Tetragonal CdLa2N2 from first principles

This crystal was built from MgLa2N2 (I4/mmm; itself a constructed crystal) by replacing Mg by Cd.

The geometry is from r2SCAN (our DFT code, 500 eV cutoff) under symmetry constraints. Values from PBEsol (our DFT code) follow a separate relaxation.

Computing times, on virtual CPUs of a shared AMD EPYC server
Method | k-points | One run
r2SCAN (our DFT code) | 10×10×10 | 50 s on 1 CPU
PBEsol (our DFT code) | 10×10×10 | 31 s on 1 CPU
r2SCAN+D3(BJ) (VASP) | 10×10×10 | not given
HSE06 (our DFT code) | 8×8×8 | 32 s on 6 CPUs
One run is the wall time to compute the 5-atom cell from scratch, at fixed geometry with those k-points, plus any analysis of its bands, orbitals and charges, which differs between methods.

A machine-learned potential finds that this structure, once disturbed, distorts and gains at least 6 meV per atom. The plasma energy is the unscreened one, from the bands' slopes on the Fermi surface, which was sampled on a fine grid of its own, and not on the k-mesh. It is not the plasmon's energy, which is shifted by transitions between bands. Among metals that have been measured, Drude fits to optical data mostly come within 10% of such values for simple and noble metals. They are up to about 40% lower for transition metals and their compounds, and lower still for strongly correlated ones. The mean over directions is a root mean square, and can be far from the value in any one direction: here the values in the basal plane and along c differ by a factor of up to 1.9. The product ρλ of resistivity and mean free path follows from the Fermi surface alone, which was sampled on a fine grid of its own, and not on the k-mesh. It assumes one mean free path λ for all electrons, and gives neither ρ nor λ by itself. The smaller it is, the less resistivity a thin film's or wire's surfaces add. As a guide to real films it is rough: among metals that have been measured, fits to resistivity against thickness match it for some, and are larger for most, at times tenfold. The mean over directions is a harmonic one, and can be far from the value in any one direction: here the values in the basal plane and along c differ by a factor of up to 2.9.

data_CdLa2N2
_symmetry_space_group_name_H-M 'I4/mmm'
_symmetry_Int_Tables_number 139
_cell_length_a 3.714
_cell_length_b 3.714
_cell_length_c 14.295
_cell_angle_alpha 90
_cell_angle_beta 90
_cell_angle_gamma 90
loop_
_atom_site_label
_atom_site_fract_x
_atom_site_fract_y
_atom_site_fract_z
N1 0 0 0.1711
Cd1 0 0 0
La1 0 0 0.3409

Formation energy (eV/atom): r2SCAN gives −1.092, PBEsol gives −1.002
Volume per atom (Å³): r2SCAN gives 19.72, PBEsol gives 18.87
Drude plasma energy (mean over directions), in eV: r2SCAN gives 2.79, PBEsol gives 3.64
Resistivity times mean free path, ρλ (mean over directions), in 10⁻¹⁶ Ω m²: r2SCAN gives 28.7, PBEsol gives 22.5

It has no band gap in r2SCAN. It has none in HSE06 either.

At 0 K, PBEsol finds no imaginary vibration at the zone centre, though the machine-learned potential PET-MAD-S 1.6 finds a vibration that is very soft or unstable.